Relaxed point defects in Cu3PSe2S2 (P-421m)

Each is one defect in a periodic cell, named by the atoms that it adds and removes. Nearby atoms may have rearranged, and its site needn't be the most stable one. Unless it was free, the lattice is the bulk crystal's, which may come from another functional.

One S vacancy (Cu24P8S15Se16, charge -2), loosely relaxed in r2SCAN:
63
Lattice="-10.6958 0 0 0 -10.6958 0 -5.3479 -5.3479 10.4939" pbc="T T T"
Cu -5.34 -10.633 0.01
Cu -8.019 -8.043 0.015
Cu -2.609 -7.933 0.047
Cu -0.025 -5.324 0.018
Cu -2.608 -2.642 0.021
Cu -10.559 -10.628 0.056
Se -6.835 -9.504 1.423
Se -1.259 -9.292 1.427
Se -9.4 -6.715 1.435
Se -3.84 -6.481 1.429
Se -1.492 -4.16 1.432
Se -6.619 -3.949 1.429
Se -4.068 -1.382 1.41
Se -9.121 -1.156 1.444
P -5.338 -7.983 2.52
P -10.683 -2.639 2.524
Cu -2.655 -10.686 2.841
P -10.677 -8.019 2.781
P -5.334 -2.674 2.779
Cu -8.003 -5.334 2.872
Cu -7.995 -10.618 3.128
Cu -2.609 -5.347 3.126
S -11.921 -12.164 3.892
S -4.156 -9.242 3.854
S -6.563 -6.811 3.924
S -9.511 -3.881 3.893
S -6.548 -12.21 4.044
S -9.559 -9.251 4.123
S -11.91 -6.919 4.101
S -4.164 -3.893 4.064
Cu -7.655 -8.495 4.838
Cu -11.177 -5.006 4.845
Cu -5.355 -10.638 5.177
Cu -2.84 -8.076 5.244
Cu -8.082 -2.754 5.242
Cu -13.337 -2.663 5.208
Cu -10.753 -10.814 5.256
Cu -5.439 -5.373 5.259
S -9.239 -11.931 6.51
S -3.937 -11.933 6.525
S -12.318 -9.619 6.458
S -3.92 -6.556 6.505
S -6.714 -9.452 6.574
S -6.823 -4.123 6.562
S -12.117 -4.036 6.568
Cu -5.371 -13.388 7.606
P -7.992 -10.715 7.699
P -8.083 -5.414 7.709
P -13.357 -5.345 7.693
Cu -10.62 -13.356 7.792
P -13.448 -10.775 7.789
Cu -5.333 -7.949 7.796
Cu -11.119 -8.478 7.891
Se -9.244 -9.286 8.943
Se -14.631 -14.728 8.976
Se -6.679 -11.982 9.027
Se -11.933 -6.611 8.959
Se -14.645 -9.363 9.146
Se -9.234 -14.711 9.164
Se -12.039 -11.979 9.153
Se -6.678 -6.55 9.168
Cu -10.577 -10.583 10.449
Cu -13.255 -7.904 10.452

One Se vacancy (Cu24P8S16Se15, charge -2), loosely relaxed in r2SCAN:
63
Lattice="-10.6958 0 0 0 -10.6958 0 -5.3479 -5.3479 10.4939" pbc="T T T"
Cu -5.467 -10.678 0.01
Cu -2.593 -7.954 0.03
Cu -2.677 -2.79 0.006
Cu -7.938 -2.5 0.036
Cu -0.027 -10.616 0.055
Se -4.054 -6.702 1.409
Se -6.58 -3.887 1.399
Se -4.071 -1.384 1.409
Se -9.417 -1.348 1.43
Se -6.767 -9.332 1.478
Se -1.207 -9.186 1.501
Se -1.323 -4.099 1.458
Cu -2.664 -10.626 2.709
P -5.378 -8.003 2.713
P -10.695 -2.714 2.715
P -10.504 -7.847 2.782
P -5.326 -2.636 2.814
Cu -8.095 -10.723 2.996
Cu -2.687 -5.447 2.975
Cu -7.757 -5.073 3.046
S -11.938 -12.195 3.853
S -4.166 -9.248 3.886
S -6.663 -6.823 3.904
S -9.507 -4.013 3.922
S -4.147 -3.922 4.028
S -6.596 -12.166 4.058
S -9.526 -9.272 4.096
S -11.932 -6.858 4.084
Cu -5.362 -10.649 5.24
Cu -2.759 -8.082 5.234
Cu -5.415 -5.423 5.225
Cu -8.113 -2.755 5.219
Cu -13.342 -2.71 5.233
Cu -10.725 -10.82 5.258
Cu -8.027 -8.071 5.298
Cu -10.739 -5.364 5.3
S -9.512 -12.232 6.537
S -3.903 -11.928 6.483
S -12.187 -9.523 6.478
S -6.554 -9.247 6.546
S -4.043 -6.702 6.525
S -9.219 -6.542 6.528
S -6.811 -4.145 6.55
S -12.033 -3.997 6.555
P -8.05 -10.714 7.415
Cu -10.71 -8.05 7.634
P -13.409 -5.344 7.571
Cu -5.364 -13.343 7.67
P -13.37 -10.736 7.701
Cu -5.272 -8.016 7.827
P -8.008 -5.371 7.774
Cu -10.754 -13.471 7.868
Se -9.269 -9.405 8.935
Se -14.704 -14.778 9.024
Se -6.801 -11.958 8.961
Se -12.068 -6.611 8.958
Se -14.505 -9.375 9.134
Se -9.255 -14.79 9.184
Se -12.022 -11.89 9.152
Se -6.717 -6.64 9.175
Cu -13.024 -13.666 10.132
Cu -5.674 -10.286 10.073
Cu -10.561 -10.578 10.482

One Cu vacancy (Cu23P8S16Se16, charge -1), loosely relaxed in r2SCAN:
63
Lattice="-10.6958 0 0 0 -10.6958 0 -5.3479 -5.3479 10.4939" pbc="T T T"
Cu -5.36 -5.348 -0.001
Cu -2.633 -8.074 0.078
Cu -8.064 -2.597 0.056
Se -1.15 -9.359 1.383
Se -6.67 -9.306 1.412
Se -9.394 -6.71 1.431
Se -4.048 -6.729 1.423
Se -1.318 -3.958 1.422
Se -6.651 -3.941 1.41
Se -4.044 -1.37 1.409
Se -9.555 -1.321 1.368
P -10.707 -8.03 2.737
P -5.338 -8.046 2.742
P -10.673 -2.668 2.731
P -5.343 -2.656 2.742
Cu -8.065 -10.74 2.801
Cu -2.613 -10.659 2.801
Cu -7.993 -5.344 2.855
Cu -2.652 -5.349 2.865
S -6.578 -12.146 3.95
S -11.899 -12.167 3.967
S -4.113 -9.265 3.961
S -9.468 -9.227 3.975
S -11.906 -6.815 3.977
S -6.539 -6.822 3.959
S -9.467 -3.899 3.968
S -4.139 -3.885 3.969
Cu -8.04 -13.367 5.246
Cu -2.69 -13.358 5.243
Cu -10.685 -10.689 5.234
Cu -5.346 -10.7 5.248
Cu -8.025 -8.01 5.248
Cu -2.686 -8.027 5.245
Cu -10.685 -5.347 5.24
Cu -5.346 -5.346 5.247
S -9.235 -11.901 6.524
S -3.918 -11.935 6.54
S -12.168 -9.497 6.517
S -6.795 -9.464 6.53
S -9.245 -6.569 6.519
S -3.883 -6.559 6.515
S -12.154 -4.122 6.501
S -6.818 -4.132 6.511
Cu -10.691 -13.397 7.662
Cu -5.308 -13.444 7.727
P -13.377 -10.714 7.736
P -7.99 -10.712 7.736
Cu -10.681 -8.052 7.662
Cu -5.391 -7.975 7.718
P -8.002 -5.377 7.742
P -13.36 -5.338 7.734
Se -14.688 -14.911 9.1
Se -9.292 -14.747 9.054
Se -12.081 -12.018 9.074
Se -6.717 -12.018 9.088
Se -14.646 -9.388 9.054
Se -9.29 -9.419 9.059
Se -12.06 -6.666 9.054
Se -6.682 -6.51 9.117
Cu -13.448 -13.404 10.43
Cu -7.981 -7.978 10.417
Cu -10.707 -16.03 10.483
Cu -5.35 -10.676 10.488

One P vacancy (Cu24P7S16Se16, charge -5), loosely relaxed in r2SCAN:
63
Lattice="-10.6958 0 0 0 -10.6958 0 -5.3479 -5.3479 10.4939" pbc="T T T"
Cu -0.123 -10.674 0.016
Cu -8.037 -7.883 0.039
Cu -2.69 -2.691 0.021
Cu -5.36 -0.007 0.011
Cu -2.645 -8.147 0.062
Cu -10.567 -5.378 0.065
Se -6.651 -9.3 1.408
Se -4.037 -6.727 1.411
Se -6.659 -3.984 1.434
Se -1.293 -3.998 1.418
Se -9.428 -1.38 1.395
Se -1.222 -9.272 1.46
Se -9.455 -6.795 1.472
Se -4.04 -1.361 1.461
Cu -2.596 -10.611 2.713
P -5.343 -8.02 2.748
Cu -8.11 -5.403 2.693
P -10.692 -2.692 2.745
P -5.345 -2.687 2.757
Cu -8.035 -10.691 2.953
Cu -2.627 -5.39 2.985
S -11.901 -12.166 3.936
S -6.586 -12.122 3.932
S -9.421 -9.304 3.936
S -4.109 -9.227 3.95
S -6.567 -6.81 3.942
S -11.96 -6.772 4.003
S -9.485 -3.907 3.965
S -4.088 -3.927 3.951
Cu -8.035 -13.355 5.221
Cu -2.683 -13.356 5.231
Cu -5.339 -10.677 5.212
Cu -10.635 -10.645 5.178
Cu -8.096 -8.094 5.201
Cu -10.842 -5.34 5.246
Cu -5.352 -5.339 5.227
Cu -2.689 -7.891 5.256
S -12.18 -9.48 6.412
S -9.241 -6.526 6.4
S -9.251 -11.926 6.531
S -3.931 -11.932 6.52
S -6.798 -9.488 6.529
S -6.789 -4.092 6.52
S -3.985 -6.57 6.575
S -12.163 -4.046 6.573
Cu -10.693 -8.014 7.555
Cu -10.653 -13.373 7.665
P -7.969 -10.762 7.734
P -13.34 -10.694 7.692
Cu -5.378 -8.078 7.667
P -8.026 -5.38 7.695
P -13.41 -5.319 7.734
Cu -5.344 -13.384 7.765
Se -9.306 -14.778 9.037
Se -12.046 -11.991 9.043
Se -14.646 -9.416 9.027
Se -9.307 -9.396 9.004
Se -12.051 -6.664 9.039
Se -6.741 -6.681 9.056
Se -14.642 -14.754 9.177
Se -6.708 -12.01 9.199
Cu -10.678 -10.684 10.476
Cu -13.374 -8.011 10.481

One P vacancy (Cu24P7S16Se16, charge -3, atomic moments summing to 1.6 μB), relaxed in r2SCAN:
63
Lattice="-10.6958 0 0 0 -10.6958 0 -5.3479 -5.3479 10.4939" pbc="T T T"
Cu -0.119 -10.672 0.023
Cu -2.624 -8.135 0.047
Cu -8.046 -7.93 0.033
Cu -2.691 -2.683 0.019
Cu -5.362 -0.009 0.008
Cu -10.568 -5.39 0.052
Se -6.647 -9.313 1.42
Se -4.048 -6.73 1.397
Se -6.668 -3.997 1.425
Se -1.29 -3.986 1.402
Se -9.411 -1.365 1.412
Se -4.037 -1.358 1.447
Se -1.202 -9.239 1.461
Se -9.473 -6.819 1.462
Cu -2.598 -10.597 2.742
P -5.345 -8.013 2.737
Cu -8.133 -5.402 2.749
P -10.697 -2.683 2.728
P -5.349 -2.686 2.754
Cu -2.643 -5.369 2.934
Cu -8.042 -10.655 2.985
S -11.895 -12.166 3.938
S -6.572 -12.13 3.93
S -9.449 -9.281 3.936
S -6.564 -6.815 3.949
S -4.102 -3.915 3.945
S -4.115 -9.226 3.955
S -11.984 -6.73 4.001
S -9.488 -3.889 3.974
Cu -2.682 -13.355 5.231
Cu -8.027 -13.35 5.226
Cu -10.625 -10.66 5.182
Cu -5.339 -10.679 5.218
Cu -8.086 -8.097 5.191
Cu -2.675 -7.918 5.226
Cu -10.801 -5.34 5.228
Cu -5.347 -5.342 5.234
S -12.174 -9.496 6.433
S -9.229 -6.54 6.429
S -9.242 -11.927 6.538
S -3.93 -11.937 6.522
S -6.801 -9.491 6.529
S -6.792 -4.101 6.516
S -3.936 -6.567 6.557
S -12.172 -4.091 6.556
Cu -10.683 -8.039 7.578
Cu -10.673 -13.373 7.68
P -13.352 -10.702 7.689
P -7.986 -10.74 7.734
Cu -5.378 -8.065 7.68
P -8.024 -5.372 7.692
P -13.393 -5.337 7.738
Cu -5.358 -13.388 7.751
Se -9.297 -14.773 9.049
Se -14.646 -9.422 9.037
Se -9.303 -9.397 9.025
Se -12.05 -6.666 9.04
Se -14.648 -14.774 9.141
Se -12.064 -12 9.062
Se -6.74 -6.67 9.067
Se -6.723 -11.986 9.163
Cu -10.683 -10.685 10.472
Cu -13.372 -8.006 10.484

One P vacancy (Cu24P7S16Se16, charge -4, atomic moments summing to 0.8 μB), loosely relaxed in r2SCAN:
63
Lattice="-10.6958 0 0 0 -10.6958 0 -5.3479 -5.3479 10.4939" pbc="T T T"
Cu -0.119 -10.658 0.005
Cu -2.622 -8.136 0.042
Cu -8.063 -7.902 0
Cu -10.586 -5.387 0.049
Cu -2.691 -2.692 0.021
Cu -5.363 -0.006 0.012
Se -6.654 -9.295 1.403
Se -1.184 -9.232 1.448
Se -9.489 -6.833 1.444
Se -4.03 -6.729 1.414
Se -6.667 -3.997 1.43
Se -1.302 -3.999 1.424
Se -9.423 -1.373 1.402
Se -4.04 -1.362 1.45
Cu -2.588 -10.595 2.727
P -5.34 -8.022 2.737
Cu -8.137 -5.425 2.733
P -10.691 -2.69 2.732
P -5.348 -2.689 2.77
Cu -8.032 -10.676 2.957
Cu -2.619 -5.402 2.99
S -11.89 -12.158 3.93
S -6.587 -12.12 3.935
S -9.428 -9.298 3.938
S -6.567 -6.822 3.943
S -4.084 -3.928 3.949
S -4.101 -9.215 3.955
S -11.945 -6.781 4.006
S -9.498 -3.908 3.969
Cu -2.67 -13.356 5.223
Cu -5.334 -10.672 5.208
Cu -10.631 -10.644 5.188
Cu -8.095 -8.096 5.202
Cu -5.345 -5.346 5.222
Cu -8.044 -2.659 5.215
Cu -2.682 -7.875 5.264
Cu -10.841 -5.347 5.252
S -12.19 -9.487 6.426
S -9.233 -6.523 6.419
S -9.248 -11.925 6.54
S -3.93 -11.94 6.516
S -6.796 -9.488 6.534
S -6.793 -4.1 6.506
S -3.978 -6.566 6.587
S -12.158 -4.052 6.579
Cu -10.7 -8.017 7.566
Cu -10.656 -13.363 7.693
Cu -5.351 -13.399 7.731
P -13.35 -10.703 7.691
P -7.98 -10.745 7.727
Cu -5.384 -8.075 7.693
P -8.021 -5.374 7.694
P -13.394 -5.327 7.731
Se -14.65 -9.422 9.043
Se -9.308 -9.391 9.005
Se -12.049 -6.664 9.043
Se -14.646 -14.771 9.138
Se -9.297 -14.772 9.052
Se -12.051 -11.986 9.061
Se -6.74 -6.671 9.073
Se -6.716 -12 9.156
Cu -10.665 -10.684 10.482
Cu -13.374 -8.005 10.486

One P vacancy (Cu24P7S16Se16, charge -2, atomic moments summing to 0.8 μB), relaxed in r2SCAN:
63
Lattice="-10.6958 0 0 0 -10.6958 0 -5.3479 -5.3479 10.4939" pbc="T T T"
Cu -5.365 -10.695 0.002
Cu -0.123 -10.63 0.024
Cu -2.591 -8.145 0.038
Cu -8.075 -7.915 0.034
Cu -10.553 -5.453 0.041
Cu -2.691 -2.687 0.021
Se -6.656 -9.309 1.415
Se -4.038 -6.736 1.393
Se -6.671 -4.001 1.413
Se -1.273 -3.999 1.388
Se -9.413 -1.36 1.407
Se -4.036 -1.35 1.436
Se -1.145 -9.176 1.477
Se -9.531 -6.888 1.485
Cu -2.586 -10.571 2.741
P -5.348 -8.014 2.721
Cu -8.141 -5.427 2.745
P -10.696 -2.682 2.715
P -5.345 -2.689 2.757
Cu -2.637 -5.367 2.93
Cu -8.041 -10.656 2.977
S -11.889 -12.147 3.924
S -6.567 -12.136 3.928
S -9.446 -9.284 3.935
S -4.114 -9.224 3.948
S -6.579 -6.827 3.94
S -4.102 -3.917 3.949
S -11.997 -6.721 4.032
S -9.488 -3.903 3.961
Cu -8.038 -13.352 5.215
Cu -2.668 -13.351 5.221
Cu -10.62 -10.661 5.186
Cu -5.337 -10.675 5.211
Cu -8.087 -8.102 5.196
Cu -2.689 -7.92 5.239
Cu -10.803 -5.332 5.242
Cu -5.361 -5.349 5.223
S -12.176 -9.5 6.446
S -9.227 -6.539 6.442
S -9.24 -11.928 6.541
S -3.927 -11.941 6.513
S -6.798 -9.492 6.532
S -6.797 -4.101 6.507
S -3.947 -6.569 6.563
S -12.162 -4.08 6.567
Cu -10.683 -8.04 7.58
Cu -10.668 -13.358 7.708
Cu -5.362 -13.39 7.723
P -13.361 -10.711 7.691
P -7.995 -10.73 7.731
Cu -5.387 -8.066 7.702
P -8.015 -5.366 7.694
P -13.388 -5.34 7.736
Se -9.306 -9.393 9.027
Se -12.044 -6.667 9.041
Se -14.647 -14.765 9.125
Se -9.286 -14.766 9.062
Se -12.071 -12 9.083
Se -6.73 -11.99 9.139
Se -14.655 -9.434 9.056
Se -6.733 -6.66 9.092
Cu -10.677 -10.686 10.474
Cu -13.371 -8.001 10.478

One interstitial S atom (Cu24P8S17Se16, charge -2), relaxed in r2SCAN:
65
Lattice="-10.6958 0 0 0 -10.6958 0 -5.3479 -5.3479 10.4939" pbc="T T T"
Cu -2.614 -7.96 0.021
Cu -5.26 -5.362 0.042
Cu -7.948 -2.657 0.048
Cu -2.734 -2.591 0.03
Se -7.217 -9.833 0.79
Se -1.29 -3.956 1.334
Se -1.248 -9.303 1.432
Se -3.875 -6.608 1.432
Se -9.414 -6.655 1.487
Se -6.564 -3.957 1.46
Se -9.294 -1.306 1.5
Se -4.109 -1.324 1.471
P -5.41 -8.174 2.621
P -10.701 -2.681 2.659
P -10.78 -7.917 2.807
Cu -2.544 -5.294 2.793
Cu -2.678 -10.658 2.865
S -6.703 -10.036 2.934
Cu -7.903 -5.351 2.877
P -5.217 -2.787 2.885
Cu -8.792 -10.647 3.329
S -11.947 -12.194 3.906
S -9.482 -3.915 3.891
S -3.981 -9.136 3.999
S -6.476 -6.781 3.972
S -11.942 -6.654 3.987
S -3.92 -4.019 3.987
S -9.725 -8.925 4.295
S -6.212 -12.596 4.413
Cu -10.662 -10.831 5.144
Cu -5.247 -10.607 5.16
Cu -8.194 -2.655 5.194
Cu -13.331 -13.384 5.306
Cu -13.288 -7.949 5.282
Cu -7.876 -7.899 5.31
Cu -5.263 -5.366 5.255
Cu -10.648 -5.273 5.277
S -9.255 -11.921 6.546
S -3.84 -11.874 6.536
S -12.133 -9.555 6.473
S -6.77 -9.487 6.474
S -3.881 -6.589 6.529
S -6.869 -4.178 6.468
S -9.216 -6.524 6.552
S -12.102 -4.113 6.563
Cu -5.392 -13.403 7.498
Cu -10.622 -8.137 7.523
P -13.315 -10.704 7.749
P -7.971 -10.694 7.717
Cu -5.361 -8.07 7.696
P -13.343 -5.385 7.71
Cu -10.675 -13.375 7.76
P -7.994 -5.342 7.763
Se -14.702 -14.737 8.902
Se -12.044 -6.812 8.892
Se -6.664 -12.03 8.994
Se -9.273 -9.402 9.023
Se -9.266 -14.748 9.145
Se -14.611 -9.383 9.086
Se -6.697 -6.652 9.108
Se -12.038 -11.978 9.152
Cu -10.691 -5.469 10.298
Cu -5.324 -10.716 10.434
Cu -15.966 -16.03 10.49
Cu -13.511 -13.244 10.457

One interstitial S atom (Cu24P8S17Se16, charge -1, atomic moments summing to 0.7 μB), loosely relaxed in r2SCAN:
65
Lattice="-10.6958 0 0 0 -10.6958 0 -5.3479 -5.3479 10.4939" pbc="T T T"
Cu -10.63 -10.689 0.007
Cu -5.275 -5.369 0.026
Cu -7.962 -2.687 0.038
Cu -2.731 -2.588 0.019
Cu -2.642 -7.984 0.051
Se -7.191 -9.781 0.713
Se -1.292 -3.938 1.335
Se -1.241 -9.3 1.449
Se -3.978 -6.684 1.443
Se -4.114 -1.325 1.449
Se -9.408 -6.653 1.485
Se -6.563 -3.97 1.452
Se -9.327 -1.356 1.491
P -10.705 -2.709 2.708
S -6.592 -9.919 2.825
P -5.352 -8.131 2.845
P -10.759 -7.916 2.805
Cu -2.597 -5.308 2.762
Cu -2.677 -10.667 2.853
Cu -7.914 -5.34 2.876
P -5.248 -2.757 2.854
Cu -8.702 -10.634 3.243
S -11.932 -12.183 3.914
S -9.482 -3.93 3.926
S -11.956 -6.667 3.962
S -6.489 -6.744 4.03
S -3.952 -3.987 3.961
S -3.932 -9.157 4.091
S -6.321 -12.493 4.282
S -9.673 -8.951 4.263
Cu -10.637 -10.823 5.145
Cu -5.236 -10.631 5.229
Cu -8.178 -2.682 5.236
Cu -13.223 -7.951 5.339
Cu -7.892 -7.887 5.339
Cu -10.678 -5.305 5.274
Cu -5.264 -5.299 5.267
Cu -13.325 -2.688 5.269
S -3.841 -11.908 6.527
S -12.104 -9.569 6.491
S -6.779 -9.496 6.49
S -3.878 -6.57 6.51
S -6.852 -4.149 6.484
S -9.251 -11.927 6.556
S -9.224 -6.514 6.557
S -12.113 -4.115 6.557
Cu -5.397 -13.372 7.53
Cu -10.591 -8.147 7.545
Cu -10.672 -13.399 7.744
P -13.316 -10.719 7.736
P -7.973 -10.712 7.732
Cu -5.339 -8.06 7.673
P -13.345 -5.384 7.709
P -7.984 -5.34 7.76
Se -14.719 -14.75 8.905
Se -12.063 -6.843 8.877
Se -6.686 -12.034 9.042
Se -9.266 -9.422 9.05
Se -9.264 -14.76 9.134
Se -12.052 -11.985 9.125
Se -14.616 -9.406 9.065
Se -6.687 -6.655 9.094
Cu -10.697 -5.508 10.242
Cu -13.559 -13.215 10.4
Cu -5.326 -10.706 10.448

One interstitial Se atom (Cu24P8S16Se17, charge -2), relaxed in r2SCAN:
65
Lattice="-10.6958 0 0 0 -10.6958 0 -5.3479 -5.3479 10.4939" pbc="T T T"
Cu -2.474 -8.146 -0.001
Cu -10.54 -5.553 0.007
Cu -5.353 -5.481 0.073
Cu -7.937 -2.696 0.066
Cu -2.536 -2.648 0.091
Cu -5.327 -0.115 0.082
Se -1.222 -4.101 1.444
Se -1.174 -9.429 1.507
Se -6.528 -9.264 1.5
Se -9.268 -6.841 1.52
Se -3.924 -6.788 1.451
Se -6.589 -4.012 1.518
Se -9.46 -1.496 1.495
Se -3.993 -1.419 1.541
Cu -8.113 -10.609 2.761
P -5.192 -8.089 2.828
P -10.71 -7.998 2.811
P -10.627 -2.83 2.826
Cu -7.952 -5.377 2.948
Cu -2.654 -5.36 2.895
P -5.26 -2.755 2.864
Cu -2.606 -10.72 2.955
S -11.867 -12.286 4.012
S -6.533 -12.203 4.041
S -9.478 -9.24 4.009
S -6.427 -6.846 4.02
S -3.995 -9.251 4.12
S -11.917 -6.798 4.058
S -9.467 -4.034 4.111
S -4.056 -3.959 4.113
Cu -10.673 -10.762 5.2
Cu -7.983 -8.017 5.207
Cu -8.119 -13.29 5.305
Cu -5.456 -10.612 5.294
Cu -13.281 -8.007 5.424
Cu -10.714 -5.431 5.419
Cu -5.247 -5.446 5.392
Cu -13.266 -2.755 5.391
S -3.66 -11.612 6.328
S -7.1 -4.372 6.335
Cu -5.953 -12.779 6.609
S -9.307 -11.902 6.632
S -11.943 -9.437 6.586
S -6.829 -9.404 6.618
S -9.298 -6.766 6.594
S -3.837 -6.609 6.683
S -12.114 -4.18 6.68
P -13.266 -10.594 7.725
P -8.129 -5.453 7.731
Cu -10.746 -13.399 7.816
P -8.027 -10.685 7.81
Cu -10.586 -8.139 7.787
Cu -5.342 -7.971 7.797
Se -4.499 -14.214 7.871
P -13.49 -5.226 8.056
Se -6.659 -12.051 8.948
Se -9.302 -14.797 9.133
Se -14.625 -9.412 9.112
Se -11.938 -6.786 9.097
Se -12.195 -12.027 9.164
Se -9.238 -9.467 9.234
Se -6.693 -6.519 9.164
Cu -5.631 -15.122 9.771
Cu -14.29 -13.091 9.785
Se -13.97 -15.442 10.336

One interstitial Se atom (Cu24P8S16Se17, charge -1, atomic moments summing to 0.8 μB), loosely relaxed in r2SCAN:
65
Lattice="-10.6958 0 0 0 -10.6958 0 -5.3479 -5.3479 10.4939" pbc="T T T"
Cu -2.516 -8.125 0.019
Cu -5.373 -5.467 0.068
Cu -7.944 -2.653 0.073
Cu -2.548 -2.633 0.094
Cu -5.362 -0.085 0.064
Se -1.233 -4.088 1.449
Se -1.212 -9.406 1.518
Se -6.515 -9.236 1.499
Se -9.312 -6.803 1.509
Se -3.946 -6.77 1.46
Se -6.604 -4.003 1.5
Se -9.476 -1.493 1.512
Se -4.012 -1.397 1.519
Cu -7.972 -10.719 2.793
P -5.191 -8.075 2.842
P -10.666 -8.043 2.822
P -10.639 -2.83 2.841
P -5.274 -2.742 2.833
Cu -7.944 -5.385 2.947
Cu -2.648 -5.361 2.905
Cu -2.607 -10.755 2.971
S -11.856 -12.281 4.034
S -6.54 -12.186 4.043
S -9.432 -9.284 4.004
S -11.882 -6.821 4.028
S -6.433 -6.845 4.025
S -3.999 -9.26 4.107
S -9.458 -4.028 4.103
S -4.079 -3.935 4.09
Cu -10.673 -10.738 5.234
Cu -7.99 -8.02 5.219
Cu -8.114 -13.276 5.304
Cu -5.452 -10.615 5.299
Cu -13.289 -8 5.392
Cu -10.705 -5.429 5.406
Cu -5.262 -5.422 5.368
Cu -13.298 -2.745 5.372
S -3.686 -11.638 6.333
S -7.082 -4.351 6.33
S -9.303 -11.902 6.64
S -11.975 -9.43 6.589
S -6.833 -9.413 6.622
S -9.291 -6.751 6.602
Cu -5.946 -12.8 6.652
S -3.853 -6.612 6.657
S -12.117 -4.172 6.653
P -13.273 -10.611 7.723
P -8.11 -5.445 7.731
Cu -10.761 -13.4 7.808
P -8.036 -10.682 7.817
Cu -10.576 -8.163 7.784
Cu -5.338 -7.984 7.795
Se -4.484 -14.232 7.945
P -13.462 -5.261 7.993
Se -6.684 -12.049 8.963
Se -9.3 -14.793 9.113
Se -14.607 -9.407 9.104
Se -11.933 -6.791 9.062
Se -12.19 -12.022 9.155
Se -9.234 -9.464 9.248
Se -6.691 -6.526 9.155
Cu -14.248 -13.125 9.848
Cu -5.593 -15.154 9.853
Se -13.941 -15.468 10.28
Cu -15.93 -10.864 10.472

One interstitial Cu atom (Cu25P8S16Se16, charge +1), relaxed in r2SCAN:
65
Lattice="-10.6958 0 0 0 -10.6958 0 -5.3479 -5.3479 10.4939" pbc="T T T"
Cu -0.02 -10.551 0.015
Cu -8.142 -7.98 0.005
Se -6.609 -9.292 1.337
Se -1.371 -9.233 1.444
Se -4.081 -6.701 1.423
Se -6.637 -3.974 1.43
Se -1.294 -3.945 1.41
Se -9.431 -1.382 1.364
Se -4.025 -1.39 1.438
Se -9.47 -6.651 1.452
Cu -9.101 -9.556 1.807
Cu -7.46 -11.233 2.406
P -5.326 -8.003 2.78
P -10.821 -7.895 2.814
Cu -2.682 -5.313 2.835
P -5.263 -2.755 2.768
P -10.709 -2.692 2.783
Cu -2.657 -10.692 2.861
Cu -8.005 -5.34 2.86
S -6.435 -12.276 4.033
S -11.902 -12.146 3.974
S -4.128 -9.245 3.978
S -9.609 -9.109 3.992
S -6.573 -6.816 3.969
S -12.023 -6.695 4.015
S -4.084 -3.956 4.001
S -9.473 -3.894 3.983
Cu -2.686 -13.353 5.248
Cu -10.712 -10.678 5.245
Cu -8.044 -8.004 5.244
Cu -8.054 -13.373 5.259
Cu -5.352 -10.655 5.259
Cu -2.699 -8.026 5.265
Cu -5.364 -5.363 5.264
Cu -10.706 -5.32 5.269
S -9.25 -11.896 6.492
S -3.901 -11.898 6.512
S -12.164 -9.472 6.526
S -6.832 -9.467 6.499
S -9.249 -6.552 6.519
S -3.911 -6.573 6.53
S -12.165 -4.103 6.527
S -6.818 -4.129 6.515
Cu -5.367 -13.366 7.634
Cu -10.695 -13.346 7.667
P -13.374 -10.702 7.727
P -8.027 -10.698 7.716
Cu -10.693 -8.036 7.654
Cu -5.389 -8.045 7.675
P -13.363 -5.359 7.702
P -8.018 -5.349 7.727
Se -9.329 -14.764 9.038
Se -14.662 -14.735 9.001
Se -14.652 -9.395 9.047
Se -9.301 -9.398 9.046
Se -12.077 -6.654 9.038
Se -12.091 -11.988 9.085
Se -6.742 -11.999 9.053
Se -6.711 -6.611 9.084
Cu -5.374 -10.671 10.448
Cu -8.09 -13.345 10.459
Cu -10.704 -10.67 10.468
Cu -13.339 -8.015 10.482
Cu -8.011 -8.001 10.464
Cu -10.679 -5.422 10.465

One interstitial P atom (Cu24P9S16Se16, charge +3), loosely relaxed in r2SCAN:
65
Lattice="-10.6958 0 0 0 -10.6958 0 -5.3479 -5.3479 10.4939" pbc="T T T"
Cu -5.343 -5.337 0.009
Cu -0.028 -5.302 0.001
Cu -2.698 -2.685 0.027
P -9.125 -9.588 1.136
Se -6.483 -9.261 1.398
Se -1.403 -9.287 1.423
Se -9.418 -6.617 1.437
Se -6.645 -3.968 1.436
Se -9.438 -1.524 1.416
Se -4.051 -1.356 1.442
Se -4.026 -6.672 1.457
Se -1.342 -3.999 1.458
Cu -7.948 -10.731 2.748
P -10.685 -8.029 2.76
P -5.246 -7.952 2.84
P -10.757 -2.772 2.839
P -5.339 -2.673 2.755
Cu -2.68 -10.694 2.892
Cu -8.001 -5.322 2.889
Cu -2.674 -5.345 2.909
S -11.916 -12.175 3.993
S -6.562 -12.138 3.973
S -9.475 -9.247 4.044
S -4.081 -9.222 4.032
S -11.892 -6.817 3.981
S -6.551 -6.806 3.996
S -9.477 -3.925 4.035
S -4.148 -3.879 3.995
Cu -8.03 -13.347 5.248
Cu -5.341 -10.677 5.24
Cu -2.693 -13.369 5.254
Cu -10.689 -10.708 5.256
Cu -13.316 -8.034 5.29
Cu -8.03 -8.029 5.264
Cu -10.695 -5.373 5.282
Cu -5.342 -5.35 5.254
S -9.241 -11.908 6.528
S -3.891 -11.899 6.509
S -12.133 -9.496 6.548
S -6.805 -9.478 6.519
S -9.235 -6.569 6.539
S -3.892 -6.575 6.509
S -12.159 -4.119 6.513
S -6.811 -4.125 6.505
Cu -5.47 -13.25 7.564
Cu -10.709 -13.37 7.652
P -13.377 -10.704 7.738
P -8.03 -10.682 7.73
Cu -10.698 -8.03 7.671
Cu -5.366 -8.02 7.655
P -13.335 -5.387 7.676
P -8.009 -5.34 7.729
Se -14.746 -14.667 8.857
Se -9.311 -14.744 9.033
Se -14.675 -9.406 9.039
Se -12.055 -11.995 9.078
Se -6.757 -11.96 9.091
Se -9.316 -9.398 9.059
Se -6.736 -6.669 9.084
Se -12.083 -6.647 9.076
Cu -5.362 -16.006 10.432
Cu -13.421 -13.349 10.431
Cu -13.342 -8.069 10.445
Cu -10.658 -5.386 10.433
Cu -8.088 -13.337 10.481
